Relaxed structures from a DFT study of these cases:
- an S vacancy with added 2 F near the interface of amorphous SiO2 on monolayer MoS2
- an S vacancy near the interface of amorphous SiO2 on monolayer MoS2

They can include metastable forms and reference structures, such as a clean host or a free molecule. Learned potentials proposed many of the starting structures, and made any amorphous part.

A periodic cell (F2H8Mo16O86S31Si41, charge -4), relaxed in r2SCAN+rVV10:
184
Lattice="12.6898 0 0 0 10.9897 0 0 0 22.2049" pbc="T T T"
S 2.163 0.427 1.106
S 11.602 0.402 1.085
S 9.983 3.224 1.104
S 5.268 0.466 1.213
S 8.443 0.458 1.167
S 0.541 3.232 1.191
S 3.627 3.225 1.226
S 6.836 3.228 1.183
S 11.677 5.92 1.209
S 2.111 5.98 1.209
S 5.289 5.97 1.211
S 0.512 8.695 1.23
S 3.724 8.704 1.231
S 6.871 8.693 1.218
S 10.04 8.651 1.197
S 8.446 5.949 1.286
Mo 11.582 2.258 2.564
Mo 2.005 2.131 2.72
Mo 5.276 2.308 2.742
Mo 8.44 2.3 2.709
Mo 6.878 10.537 2.749
Mo 10.046 10.516 2.7
Mo 0.562 10.597 2.704
Mo 6.848 5.029 2.783
Mo 10.08 4.991 2.753
Mo 0.583 5.074 2.789
Mo 3.7 5.11 2.776
Mo 11.614 7.722 2.768
Mo 2.125 7.799 2.772
Mo 5.296 7.782 2.79
Mo 8.459 7.791 2.786
Mo 3.663 10.535 2.769
F 0.966 3.55 4.136
S 11.64 0.524 4.229
S 10.133 3.143 4.249
S 3.616 3.181 4.239
S 5.277 0.479 4.293
S 8.486 0.473 4.269
S 6.872 3.192 4.314
S 8.482 5.926 4.32
S 2.128 6.012 4.343
S 0.506 8.747 4.278
S 3.695 8.719 4.335
S 6.884 8.72 4.337
S 10.062 8.719 4.306
S 2.062 0.447 4.395
S 11.648 5.893 4.36
S 5.291 5.957 4.357
F 12.549 2.48 6.232
H 5.369 10.438 6.281
H 11.713 6.161 6.777
H 11.716 0.495 6.926
O 5.293 9.869 7.064
O 11.571 6.379 7.717
H 10.721 7.97 7.677
O 10.184 8.783 7.712
O 11.784 0.838 7.826
Si 12.426 2.366 7.852
O 11.478 3.736 7.932
O 1.411 2.599 8.031
O 7.765 9.725 8.16
Si 6.191 10.012 8.37
Si 11.447 5.096 8.727
Si 9.017 8.923 8.788
O 6.021 0.48 9.072
O 3.842 2.041 9.072
Si 2.251 2.239 9.332
O 8.512 7.479 9.34
O 5.623 8.898 9.417
O 9.999 5.272 9.483
O 12.257 2.254 9.721
O 6.233 2.974 9.743
O 7.261 5.258 9.717
Si 5.253 1.698 9.765
O 12.686 5.182 9.799
O 1.717 0.819 9.976
Si 8.66 6.026 9.971
O 9.49 9.717 10.12
O 2.06 3.44 10.45
Si 0.175 1.026 10.508
O 11.943 10.671 10.533
Si 6.224 4.358 10.555
O 4.733 4.966 10.557
O 2.352 6.013 10.608
Si 1.25 4.807 10.726
Si 5.191 8.834 10.947
Si 10.425 10.599 11.05
O 9.773 1.108 11.19
Si 3.789 6.011 11.33
O 4.473 7.45 11.262
O 4.14 10.007 11.342
O 5.067 1.437 11.363
O 8.713 6.005 11.602
O 6.501 8.993 11.915
O 0.441 1.332 12.12
O 11.18 5.87 12.088
O 6.57 4.211 12.156
Si 4.406 0.305 12.291
O 9.775 3.543 12.253
O 0.818 4.87 12.321
Si 9.302 2.004 12.442
Si 9.775 5.163 12.456
O 7.676 1.954 12.565
O 10.416 9.958 12.566
O 1.425 9.893 12.678
O 3.046 0.917 12.89
O 3.62 5.658 12.92
O 0.453 7.477 12.893
Si 1.486 0.503 13.006
Si 12.529 5.982 12.958
Si 6.772 3.081 13.292
Si 6.599 9.659 13.392
O 5.429 10.79 13.465
Si 1.324 8.605 13.637
O 8.039 10.298 13.66
O 9.845 1.218 13.784
Si 9.62 10.583 13.832
O 5.369 2.577 13.949
O 2.802 7.981 13.929
O 9.512 5.428 14.019
Si 3.356 6.492 14.28
O 12.094 5.767 14.507
O 6.399 8.521 14.514
O 1.069 0.725 14.552
O 7.634 3.583 14.587
O 0.676 9.144 15.044
Si 10.599 5.836 15.132
O 4.761 6.574 15.093
O 10.139 9.916 15.196
O 2.238 5.811 15.257
Si 4.76 2.656 15.457
O 3.534 3.68 15.485
O 10.096 7.298 15.599
Si 5.641 7.776 15.72
Si 0.899 10.613 15.716
O 4.223 1.219 15.948
Si 7.488 3.408 16.195
Si 2.518 4.614 16.32
O 10.614 4.718 16.293
Si 9.988 8.747 16.304
O 5.908 3.2 16.468
O 4.661 8.835 16.453
O 12.386 0.15 16.623
O 2.247 10.57 16.606
O 8.299 2.112 16.76
O 1.219 3.73 16.766
O 6.705 7.235 16.83
O 8.097 4.689 16.985
O 8.571 8.991 17.075
Si 3.328 0.645 17.171
O 11.233 8.803 17.307
Si 9.629 4.729 17.576
O 3.178 5.18 17.69
Si 7.421 8.213 17.949
O 10.3 0.893 17.966
O 2.58 1.837 17.95
Si 4.623 9.244 18.034
Si 11.88 0.627 18.08
Si 1.312 2.838 18.149
Si 9.118 1.965 18.169
O 4.281 10.818 18.175
O 10.019 6.089 18.307
O 12.673 1.986 18.461
O 9.821 3.407 18.476
O 6.161 9.055 18.554
O 0.683 8.165 18.679
O 3.45 8.366 18.697
Si 11.904 8.838 18.779
O 12.105 10.417 19.145
O 8.185 7.603 19.227
O 8.064 1.515 19.292
O 1.632 3.864 19.347
Si 2.796 5.017 19.289
Si 2.09 7.987 19.524
Si 9.65 6.979 19.616
O 2.179 6.402 19.824
O 10.835 8.1 19.751
O 4.133 4.57 20.051
H 8.281 1.484 20.23
O 9.591 5.944 20.802
O 2.075 8.97 20.773
H 4.104 4.344 20.994
H 1.502 8.853 21.558
H 9.131 6.037 21.667

A periodic cell (F2H8Mo16O86S31Si41, charge -4), relaxed in r2SCAN+rVV10:
184
Lattice="12.6898 0 0 0 10.9897 0 0 0 22.2049" pbc="T T T"
S 5.702 8.172 1.282
S 11.951 8.159 1.347
S 5.691 2.7 1.358
S 8.841 2.708 1.435
S 12.011 2.691 1.434
S 7.216 5.401 1.418
S 10.444 5.399 1.431
S 2.469 8.161 1.362
S 8.838 8.195 1.381
S 0.863 10.948 1.41
S 4.05 10.976 1.401
S 7.257 10.983 1.356
S 10.403 10.981 1.383
S 2.475 2.686 1.515
S 0.989 5.374 1.549
S 3.939 5.366 1.529
Mo 0.841 7.332 2.942
Mo 7.239 7.276 2.917
Mo 10.409 7.263 2.944
Mo 4.144 7.357 2.906
Mo 2.442 9.958 2.921
Mo 5.707 9.976 2.868
Mo 11.941 9.974 2.917
Mo 8.817 10.051 2.925
Mo 0.852 1.758 3.009
Mo 7.229 1.804 2.972
Mo 10.43 1.801 2.992
Mo 4.179 1.877 2.972
Mo 5.66 4.476 2.988
Mo 8.824 4.535 2.984
Mo 11.995 4.514 3.029
Mo 2.451 4.338 3.229
F 2.493 1.731 4.353
S 4.124 10.889 4.382
S 8.822 2.703 4.539
S 7.227 5.462 4.518
S 10.4 5.463 4.543
S 4.121 5.563 4.511
S 2.493 8.162 4.471
S 5.703 8.209 4.487
S 8.812 8.201 4.474
S 11.954 8.189 4.519
S 0.825 10.838 4.474
S 7.222 10.926 4.478
S 10.4 10.924 4.492
S 5.654 2.726 4.626
S 12.035 2.707 4.616
S 0.825 5.572 4.564
F 2.462 3.772 5.212
H 4.433 10.268 6.293
H 10.929 0.963 6.453
H 10.952 6.379 6.649
O 4.486 9.829 7.179
O 10.989 1.206 7.393
O 10.861 6.575 7.606
H 10.069 8.3 7.567
O 10.852 3.922 7.71
O 9.605 9.125 7.783
O 0.568 2.702 7.882
Si 11.621 2.533 8.001
O 7.074 9.881 8.074
Si 5.499 10.126 8.351
Si 10.734 5.28 8.566
Si 8.327 9.11 8.733
O 3.079 2.155 8.908
O 5.301 0.636 8.977
Si 1.503 2.356 9.151
O 7.91 7.607 9.195
O 9.284 5.338 9.323
O 5.118 9.069 9.537
Si 4.512 1.867 9.611
O 11.398 2.301 9.647
O 5.454 3.17 9.571
O 6.553 5.433 9.591
O 11.936 5.275 9.679
O 0.92 0.948 9.792
Si 7.978 6.153 9.834
O 8.67 9.876 10.137
O 1.261 3.538 10.276
Si 12.119 1.098 10.436
Si 5.492 4.541 10.404
O 4.013 5.178 10.44
O 11.166 10.779 10.433
O 1.605 6.12 10.498
Si 0.507 4.929 10.612
Si 4.481 8.988 10.983
Si 9.658 10.742 11.023
O 3.621 7.661 11.141
O 9.078 1.28 11.153
O 4.303 1.671 11.223
Si 3.041 6.184 11.223
O 3.462 10.213 11.293
O 8.045 6.134 11.468
O 12.416 1.457 12.006
O 5.853 4.386 12.002
O 10.496 6.057 12
O 5.673 9.013 12.101
Si 3.707 0.543 12.196
O 9.108 3.717 12.212
O 0.085 4.977 12.21
Si 8.599 2.189 12.399
Si 9.094 5.345 12.382
O 6.973 2.156 12.493
O 9.708 10.138 12.547
O 0.737 10.048 12.578
O 2.322 1.116 12.791
O 2.894 5.834 12.819
O 12.517 7.601 12.794
Si 0.781 0.653 12.919
Si 11.847 6.13 12.873
Si 6.059 3.305 13.178
O 4.749 0.1 13.372
Si 0.656 8.758 13.545
Si 5.842 9.886 13.453
O 7.326 10.471 13.607
O 9.125 1.404 13.743
O 4.66 2.811 13.847
O 2.149 8.176 13.844
Si 8.9 10.77 13.809
O 8.84 5.646 13.944
Si 2.701 6.682 14.185
O 0.322 0.879 14.446
O 11.408 5.944 14.425
O 6.917 3.858 14.454
O 5.599 8.951 14.733
O 4.145 6.768 14.931
O 12.669 9.293 14.938
Si 9.919 6.054 15.074
O 1.601 6.025 15.197
O 9.432 10.129 15.177
Si 4.083 2.863 15.371
O 2.842 3.864 15.426
O 9.423 7.518 15.539
Si 0.226 10.758 15.619
Si 4.882 7.947 15.764
O 3.592 1.409 15.859
Si 6.81 3.649 16.064
Si 1.856 4.826 16.268
O 9.938 4.99 16.282
Si 9.287 8.95 16.28
O 5.237 3.425 16.363
O 1.631 10.716 16.404
O 11.77 0.288 16.588
O 7.636 2.337 16.563
O 3.763 8.771 16.585
O 0.543 3.962 16.708
O 5.993 7.401 16.821
O 7.418 4.908 16.886
Si 2.661 0.801 17.039
O 7.856 9.172 17.025
O 10.524 8.998 17.292
Si 8.923 4.933 17.547
O 2.528 5.378 17.636
O 9.623 1.097 17.765
O 1.857 1.972 17.79
Si 6.709 8.407 17.918
Si 11.193 0.835 17.993
Si 8.416 2.134 17.988
Si 0.643 3.019 18.059
Si 3.869 9.385 18.095
O 3.575 10.976 18.074
O 11.974 2.206 18.357
O 9.091 3.566 18.381
O 9.275 6.214 18.418
O 5.445 9.251 18.508
O 12.684 8.457 18.666
Si 11.191 9.076 18.773
O 2.742 8.632 18.95
O 7.334 1.618 19.053
O 11.346 10.668 19.111
Si 2.128 5.217 19.238
O 7.481 7.824 19.195
O 1.04 3.99 19.276
Si 1.313 8.164 19.612
O 1.395 6.555 19.739
Si 8.929 7.213 19.657
O 10.127 8.323 19.732
H 7.474 1.64 20.005
O 3.481 4.896 20.028
O 1.017 8.973 20.944
H 3.529 4.922 20.998
O 8.804 6.327 20.959
H 1.526 8.825 21.771
H 8.789 6.713 21.851

A periodic cell (F2H8Mo16O86S31Si41, charge -4), relaxed in r2SCAN+rVV10:
184
Lattice="12.6898 0 0 0 10.9897 0 0 0 22.2049" pbc="T T T"
S 0.526 5.605 1.101
S 3.754 0.026 1.181
S 6.888 0.04 1.29
S 0.513 0.109 1.285
S 10.06 0.061 1.298
S 2.156 2.837 1.254
S 5.296 2.789 1.264
S 8.474 2.797 1.288
S 11.655 2.796 1.289
S 3.669 5.521 1.268
S 10.085 5.532 1.346
S 6.871 5.552 1.263
S 5.282 8.28 1.266
S 8.471 8.307 1.299
S 11.641 8.323 1.317
S 2.071 8.323 1.355
Mo 3.721 1.771 2.763
Mo 0.582 1.925 2.827
Mo 6.873 1.88 2.829
Mo 5.312 4.628 2.821
Mo 8.418 4.634 2.844
Mo 1.921 4.712 2.77
Mo 11.805 4.682 2.826
Mo 3.698 7.368 2.817
Mo 6.866 7.368 2.831
Mo 5.265 10.111 2.826
Mo 2.174 10.25 2.82
Mo 10.041 1.877 2.852
Mo 0.486 7.249 2.856
Mo 10.052 7.399 2.859
Mo 8.476 10.131 2.857
Mo 11.64 10.168 2.863
F 2.138 2.795 4.077
S 5.237 2.78 4.341
S 3.635 5.494 4.318
S 2.098 8.331 4.348
S 6.86 0.049 4.387
S 0.551 0.113 4.405
S 3.722 0.077 4.433
S 10.056 0.066 4.415
S 8.452 2.804 4.393
S 11.675 2.82 4.392
S 10.088 5.521 4.37
S 6.86 5.556 4.409
S 5.269 8.271 4.375
S 8.45 8.287 4.407
S 11.649 8.307 4.41
S 0.541 5.528 4.562
H 11.153 1.215 6.387
H 4.309 10.452 6.469
H 11.442 6.53 6.812
O 4.624 9.816 7.133
O 11.046 1.345 7.337
F 2.223 1.151 7.608
H 10.11 8.235 7.608
O 11.026 6.655 7.678
O 9.551 9.03 7.661
O 10.867 3.993 7.756
O 0.574 2.87 7.872
Si 11.681 2.624 8.076
O 7.125 9.917 8.117
Si 5.544 10.146 8.384
Si 10.864 5.343 8.63
Si 8.377 9.117 8.739
Si 1.717 2.119 8.838
O 5.319 0.645 8.98
O 3.297 2.447 9.239
O 7.909 7.653 9.271
O 9.411 5.48 9.354
O 5.141 9.051 9.52
O 0.992 0.87 9.697
O 11.432 2.289 9.679
O 12.06 5.274 9.719
O 6.695 5.412 9.671
Si 4.678 1.884 9.772
O 5.772 3.077 9.791
Si 8.079 6.206 9.905
O 8.837 9.882 10.096
O 1.261 3.353 10.204
Si 12.274 1.124 10.42
O 11.307 10.795 10.445
Si 5.694 4.494 10.534
O 4.2 5.077 10.52
O 1.763 5.964 10.48
Si 0.652 4.756 10.583
Si 4.564 8.916 10.991
Si 9.806 10.737 11.015
O 3.744 7.562 11.142
O 9.176 1.252 11.168
Si 3.169 6.074 11.235
O 4.559 1.525 11.365
O 3.547 10.12 11.368
O 8.176 6.163 11.534
O 12.582 1.427 12.005
O 10.628 6.002 12.016
O 6.043 4.403 12.143
O 5.806 8.96 12.058
O 9.21 3.689 12.219
O 0.223 4.887 12.202
Si 3.842 0.433 12.284
Si 8.723 2.153 12.423
Si 9.222 5.315 12.404
O 9.832 10.096 12.528
O 7.104 2.119 12.565
O 0.858 9.989 12.6
O 3.005 5.757 12.838
O 12.659 7.525 12.807
Si 0.91 0.601 12.926
O 2.464 1.041 12.858
Si 12.002 6.041 12.857
Si 6.22 3.268 13.274
Si 5.984 9.77 13.449
O 4.844 10.929 13.48
Si 0.784 8.692 13.555
O 7.45 10.403 13.6
O 9.259 1.347 13.757
Si 9.025 10.713 13.794
O 4.819 2.762 13.93
O 2.275 8.107 13.871
O 8.971 5.59 13.971
Si 2.803 6.602 14.196
O 11.557 5.857 14.418
O 0.423 0.817 14.453
O 7.084 3.779 14.565
O 5.814 8.747 14.678
O 4.236 6.66 14.968
O 0.114 9.226 14.958
Si 10.078 5.979 15.075
O 1.695 5.942 15.203
O 9.549 10.055 15.162
Si 4.229 2.816 15.442
O 2.972 3.797 15.481
O 9.595 7.442 15.562
Si 0.353 10.697 15.624
Si 5.026 7.839 15.741
O 3.751 1.357 15.927
Si 6.945 3.586 16.168
Si 1.959 4.759 16.282
O 10.088 4.901 16.276
Si 9.388 8.882 16.264
O 1.76 10.675 16.415
O 5.365 3.392 16.451
O 3.949 8.759 16.523
O 11.903 0.209 16.617
O 7.745 2.268 16.696
O 0.663 3.874 16.737
O 6.093 7.28 16.838
O 7.579 4.843 16.979
O 7.935 9.082 16.976
Si 2.795 0.737 17.073
O 10.569 8.974 17.334
Si 9.11 4.868 17.565
O 2.611 5.344 17.649
O 9.766 1.023 17.83
O 2.003 1.905 17.847
Si 6.828 8.303 17.9
Si 11.338 0.748 18.026
Si 8.589 2.087 18.082
Si 0.777 2.943 18.091
Si 4.006 9.302 18.058
O 3.695 10.888 18.108
O 12.121 2.115 18.406
O 9.302 3.515 18.422
O 9.494 6.167 18.4
O 5.568 9.141 18.518
O 0.099 8.36 18.564
Si 11.309 8.996 18.772
O 2.857 8.511 18.862
O 11.498 10.576 19.145
O 7.554 1.614 19.217
Si 2.223 5.178 19.245
O 7.64 7.736 19.161
O 1.159 3.932 19.304
Si 1.412 8.105 19.522
Si 9.079 7.132 19.646
O 1.477 6.508 19.761
O 10.296 8.22 19.778
O 3.582 4.885 20.042
H 7.76 1.652 20.155
O 1.098 8.996 20.804
O 8.789 6.284 20.945
H 3.621 5.017 21.005
H 9.391 6.098 21.697
H 1.52 8.81 21.674

A periodic cell (F2H8Mo16O86S31Si41, charge -3, net moment 1 μB), relaxed in r2SCAN+rVV10:
184
Lattice="12.6898 0 0 0 10.9897 0 0 0 22.2049" pbc="T T T"
S 11.421 2.692 1.315
S 0.344 10.843 1.306
S 1.971 2.678 1.371
S 5.133 2.652 1.406
S 8.29 2.679 1.389
S 0.366 5.426 1.381
S 3.525 5.376 1.413
S 6.714 5.417 1.402
S 9.887 5.408 1.427
S 1.96 8.133 1.427
S 11.466 8.126 1.404
S 5.127 8.171 1.407
S 8.296 8.159 1.433
S 3.554 10.939 1.395
S 6.708 10.905 1.41
S 9.876 10.897 1.387
Mo 0.329 1.716 2.754
Mo 9.887 1.758 2.915
Mo 1.863 4.477 2.949
Mo 11.48 4.495 2.943
Mo 1.936 10.008 2.917
Mo 11.474 9.976 2.924
Mo 6.734 1.747 2.958
Mo 3.552 1.778 2.964
Mo 5.163 4.476 2.961
Mo 8.296 4.503 2.966
Mo 0.362 7.22 2.971
Mo 3.554 7.242 2.953
Mo 6.703 7.242 2.969
Mo 9.888 7.236 2.979
Mo 5.114 10.005 2.97
Mo 8.297 9.998 2.962
S 0.392 0.009 4.444
S 11.577 2.638 4.43
F 2.434 2.869 4.402
S 5.156 2.651 4.511
S 8.334 2.663 4.511
S 3.511 5.385 4.472
S 6.714 5.413 4.531
S 9.897 5.395 4.521
S 1.96 8.175 4.494
S 5.117 8.166 4.524
S 8.291 8.162 4.523
S 11.484 8.168 4.523
S 3.48 10.944 4.489
S 6.713 10.911 4.521
S 9.905 10.92 4.482
S 0.344 5.376 4.564
H 11.194 1.236 6.429
H 11.675 6.631 6.906
O 4.646 10.279 7.112
H 3.849 10.834 7.14
O 11.098 1.375 7.377
H 10.143 8.262 7.547
O 9.545 9.029 7.525
F 2.305 1.053 7.627
O 11.004 4.041 7.733
O 11.139 6.709 7.706
O 0.683 2.83 7.839
O 7.109 9.871 7.997
Si 11.782 2.655 8.079
Si 5.592 10.25 8.402
Si 10.975 5.377 8.638
Si 8.409 9.158 8.644
Si 1.813 2.105 8.837
O 5.522 0.678 9.182
O 3.409 2.415 9.168
O 9.515 5.524 9.338
O 8.028 7.716 9.285
O 5.118 9.083 9.438
O 1.07 0.885 9.712
O 11.542 2.357 9.684
O 12.163 5.277 9.725
O 6.814 5.48 9.652
Si 4.781 1.957 9.818
O 5.837 3.175 9.772
Si 8.196 6.262 9.908
O 8.87 10.038 9.921
O 1.391 3.376 10.171
Si 12.343 1.157 10.416
O 11.35 10.852 10.395
Si 5.779 4.597 10.508
O 4.308 5.232 10.459
O 1.841 5.998 10.466
Si 0.761 4.766 10.584
Si 4.593 9.016 10.941
Si 9.828 10.818 10.916
O 9.217 1.334 11.103
O 3.735 7.691 11.147
Si 3.245 6.169 11.21
O 3.629 10.268 11.296
O 4.588 1.698 11.418
O 8.292 6.215 11.535
O 12.636 1.452 11.999
O 10.741 6.023 12.026
O 5.865 9.065 11.972
O 6.096 4.487 12.118
O 9.294 3.736 12.2
O 0.332 4.891 12.204
Si 3.902 0.537 12.281
Si 8.786 2.208 12.384
Si 9.326 5.354 12.41
O 9.813 10.121 12.403
O 7.169 2.196 12.551
O 0.929 10.018 12.587
O 3.113 5.815 12.807
O 0.083 7.528 12.819
Si 0.968 0.63 12.919
O 2.513 1.095 12.871
Si 12.113 6.045 12.872
Si 6.276 3.349 13.244
Si 6.037 9.827 13.394
O 4.903 0.001 13.456
Si 0.88 8.721 13.546
O 7.501 10.448 13.597
O 9.336 1.371 13.691
Si 9.086 10.74 13.714
O 4.888 2.828 13.915
O 2.383 8.164 13.854
O 9.079 5.607 13.981
Si 2.884 6.647 14.167
O 0.472 0.843 14.441
O 11.653 5.862 14.434
O 7.125 3.9 14.526
O 5.843 8.763 14.584
O 4.293 6.681 14.983
O 0.211 9.246 14.953
O 9.68 10.066 15.05
O 1.745 5.991 15.141
Si 10.176 6 15.093
Si 4.296 2.89 15.423
O 3.027 3.854 15.452
O 9.683 7.467 15.565
Si 0.439 10.722 15.607
Si 5.087 7.892 15.694
O 3.826 1.432 15.921
Si 7.003 3.671 16.121
Si 2 4.816 16.228
Si 9.488 8.941 16.192
O 10.173 4.962 16.332
O 5.427 3.475 16.433
O 1.855 10.72 16.384
O 4.031 8.834 16.484
O 12.002 0.23 16.61
O 7.8 2.322 16.582
O 0.707 3.929 16.681
O 6.178 7.365 16.787
O 8.017 9.192 16.865
Si 2.855 0.808 17.049
O 7.649 4.898 16.968
O 10.645 9.034 17.292
Si 9.163 4.874 17.595
O 2.639 5.418 17.597
O 9.815 1.039 17.697
O 2.032 1.959 17.819
Si 6.925 8.412 17.803
Si 11.383 0.805 17.974
Si 8.619 2.076 17.973
Si 0.805 3.004 18.037
Si 4.093 9.385 18.011
O 3.767 10.969 18.09
O 12.14 2.189 18.349
O 9.305 3.485 18.402
O 5.678 9.27 18.441
O 9.537 6.1 18.54
O 0.199 8.472 18.542
Si 11.39 9.078 18.726
O 2.963 8.581 18.837
H 6.978 0.923 19.036
O 7.758 7.871 19.059
O 11.533 10.656 19.12
O 7.652 1.592 19.166
O 1.176 4.006 19.25
Si 2.257 5.235 19.185
Si 1.511 8.18 19.488
Si 9.146 7.227 19.627
O 1.555 6.58 19.734
O 10.393 8.28 19.727
O 3.615 4.901 19.976
O 1.223 9.05 20.797
H 3.633 4.949 20.942
O 8.859 6.506 21.013
H 1.581 8.801 21.669
H 8.664 7.029 21.808

A periodic cell (F2H8Mo16O86S31Si41, charge -3, net moment 1 μB), relaxed in r2SCAN+rVV10:
184
Lattice="12.6898 0 0 0 10.9897 0 0 0 22.2049" pbc="T T T"
S 5.314 2.664 1.233
S 3.665 10.807 1.237
S 2.051 2.658 1.323
S 8.449 2.656 1.323
S 3.619 5.367 1.342
S 6.841 5.39 1.346
S 5.242 8.096 1.338
S 0.461 10.872 1.329
S 6.848 10.873 1.326
S 11.628 2.657 1.375
S 0.491 5.397 1.379
S 10.028 5.393 1.382
S 2.075 8.098 1.377
S 8.423 8.138 1.381
S 11.584 8.145 1.379
S 10.019 10.889 1.36
Mo 3.715 1.692 2.673
Mo 6.841 1.738 2.85
Mo 0.547 1.655 2.892
Mo 10.002 1.735 2.896
Mo 5.24 4.446 2.863
Mo 2.048 4.475 2.936
Mo 8.424 4.474 2.906
Mo 11.597 4.515 2.939
Mo 0.482 7.231 2.932
Mo 3.666 7.186 2.913
Mo 6.824 7.212 2.909
Mo 10.001 7.221 2.938
Mo 2.078 9.966 2.868
Mo 5.235 9.951 2.856
Mo 8.42 9.978 2.906
Mo 11.602 9.981 2.93
F 1.668 2.949 4.345
S 3.627 10.984 4.348
S 5.149 2.601 4.371
S 11.635 2.622 4.418
S 6.807 5.366 4.444
S 6.802 10.901 4.419
S 8.399 2.639 4.452
S 3.672 5.331 4.472
S 0.488 5.422 4.494
S 9.989 5.39 4.493
S 5.233 8.146 4.456
S 8.396 8.146 4.472
S 2.095 8.153 4.456
S 11.588 8.152 4.492
S 0.549 10.881 4.496
S 9.999 10.904 4.464
H 11.182 1.256 6.411
H 11.674 6.69 6.959
O 4.616 10.278 7.082
H 3.824 10.838 7.09
O 11.06 1.394 7.355
O 9.487 9.037 7.53
F 2.268 1.077 7.618
H 10.085 8.27 7.555
O 10.963 4.056 7.726
O 11.081 6.728 7.718
O 0.641 2.847 7.836
O 7.058 9.88 8.013
Si 11.74 2.668 8.072
Si 5.533 10.252 8.394
Si 10.926 5.386 8.639
Si 8.354 9.158 8.655
Si 1.768 2.117 8.835
O 5.452 0.678 9.175
O 3.361 2.432 9.175
O 9.462 5.525 9.331
O 7.965 7.71 9.275
O 5.041 9.086 9.422
O 1.02 0.891 9.696
O 11.491 2.359 9.673
O 12.12 5.286 9.72
O 6.761 5.469 9.664
Si 4.726 1.956 9.829
O 5.796 3.163 9.803
Si 8.141 6.26 9.905
O 8.824 10.021 9.94
O 1.337 3.378 10.17
Si 12.295 1.16 10.407
O 11.302 10.854 10.39
Si 5.74 4.585 10.538
O 4.264 5.21 10.493
O 1.803 5.997 10.462
Si 0.716 4.771 10.582
Si 4.542 9.014 10.935
Si 9.785 10.812 10.926
O 9.171 1.327 11.109
Si 3.2 6.161 11.222
O 3.705 7.678 11.153
O 3.567 10.255 11.305
O 4.524 1.685 11.425
O 8.243 6.22 11.53
O 12.591 1.456 11.988
O 10.689 6.011 12.015
O 5.825 9.078 11.951
O 6.07 4.482 12.147
O 9.235 3.732 12.201
O 0.286 4.897 12.198
Si 3.845 0.523 12.29
Si 8.735 2.201 12.39
Si 9.271 5.352 12.405
O 9.779 10.121 12.415
O 7.117 2.182 12.556
O 0.866 10.018 12.589
O 3.047 5.815 12.817
O 0.019 7.533 12.816
Si 0.909 0.629 12.921
O 2.458 1.083 12.885
Si 12.059 6.046 12.864
Si 6.24 3.335 13.27
Si 5.991 9.82 13.386
O 4.853 10.978 13.459
Si 0.814 8.723 13.551
O 7.455 10.441 13.592
O 9.286 1.367 13.698
Si 9.038 10.736 13.723
O 4.843 2.827 13.931
O 2.313 8.161 13.865
O 9.019 5.616 13.972
Si 2.821 6.646 14.178
O 0.396 0.849 14.436
O 11.599 5.858 14.423
O 7.103 3.848 14.559
O 5.798 8.739 14.561
O 4.233 6.679 14.987
O 0.141 9.254 14.955
Si 10.123 5.999 15.082
O 9.62 10.064 15.064
O 1.686 5.983 15.152
Si 4.246 2.884 15.438
O 2.976 3.847 15.464
O 9.643 7.465 15.566
Si 0.369 10.732 15.608
Si 5.041 7.887 15.688
O 3.777 1.424 15.928
Si 6.956 3.649 16.159
Si 1.949 4.81 16.239
Si 9.434 8.933 16.204
O 10.121 4.944 16.305
O 5.374 3.476 16.448
O 1.786 10.731 16.38
O 3.99 8.842 16.469
O 11.93 0.245 16.611
O 7.74 2.311 16.667
O 0.658 3.922 16.7
O 6.131 7.357 16.778
O 7.967 9.169 16.883
O 7.605 4.89 16.986
Si 2.805 0.798 17.054
O 10.595 9.035 17.301
Si 9.131 4.883 17.582
O 2.588 5.419 17.605
O 9.769 1.043 17.781
O 1.994 1.955 17.829
Si 6.864 8.397 17.817
Si 11.343 0.801 17.999
Si 8.585 2.098 18.043
Si 4.038 9.367 18.008
Si 0.769 2.997 18.055
O 3.696 10.945 18.096
O 12.108 2.179 18.379
O 9.3 3.515 18.418
O 9.518 6.136 18.486
O 5.605 9.221 18.46
O 0.135 8.434 18.556
Si 11.337 9.066 18.735
O 2.9 8.549 18.813
O 7.694 7.842 19.073
O 11.513 10.64 19.131
O 7.552 1.598 19.172
Si 2.221 5.23 19.194
O 1.146 3.996 19.267
Si 1.46 8.161 19.487
Si 9.1 7.215 19.611
O 10.325 8.29 19.74
O 1.512 6.565 19.759
O 3.591 4.903 19.969
H 7.776 1.625 20.106
O 1.181 9.047 20.791
H 3.622 4.962 20.933
O 8.844 6.429 20.971
H 1.604 8.828 21.64
H 8.668 6.927 21.785
